Relaxed structures from a DFT study of a free-standing (001) film of 6 cation layers cut from tetragonal (P42/nmc) HfO2; indexed on a 3.6 × 3.6 × 5.2 Å cell, with 2 HCl taken up on each face per 25 Å² cell

They can include metastable forms, forms that only their symmetry keeps from distorting, and reference structures, such as a clean host or a free molecule. Many lattices were held, and may come from another functional. Learned potentials proposed many of the starting structures, and made any amorphous part.

A film (4 Cl, 4 H, 12 Hf and 24 O atoms), relaxed in r2SCAN+rVV10:
44
Lattice="5.0421 0 0 0 5.0421 0 0 0 31.3" pbc="T T F"
Cl 3.181 0.664 6.984
Cl 0.662 3.187 6.988
H 0.535 0.541 7.497
H 3.059 3.06 7.496
O 0.693 0.698 8.441
O 3.216 3.218 8.441
Hf 4.971 2.453 9.232
Hf 2.449 4.973 9.228
O 3.69 1.173 10.24
O 1.172 3.696 10.241
O 1.204 1.209 10.746
O 3.729 3.727 10.746
Hf 2.463 2.462 11.777
Hf 4.984 4.983 11.776
O 3.763 1.24 12.812
O 1.239 3.76 12.813
O 1.243 1.241 13.322
O 3.761 3.762 13.322
Hf 5.006 2.484 14.357
Hf 2.485 5.005 14.358
O 3.744 1.227 15.394
O 1.225 3.747 15.394
O 1.223 1.227 15.9
O 3.746 3.748 15.901
Hf 2.482 2.486 16.936
Hf 5.004 5.007 16.938
O 3.763 1.247 17.973
O 1.243 3.766 17.973
O 1.241 1.244 18.481
O 3.764 3.767 18.483
Hf 4.987 2.469 19.518
Hf 2.466 4.991 19.518
O 3.739 1.207 20.549
O 1.203 3.743 20.549
O 1.182 1.185 21.052
O 3.692 3.696 21.056
Hf 2.454 2.458 22.073
Hf 4.977 4.981 22.055
O 3.224 0.702 22.853
O 0.698 3.227 22.853
H 3.068 0.543 23.798
H 0.539 3.072 23.798
Cl 0.672 0.675 24.299
Cl 3.186 3.19 24.316
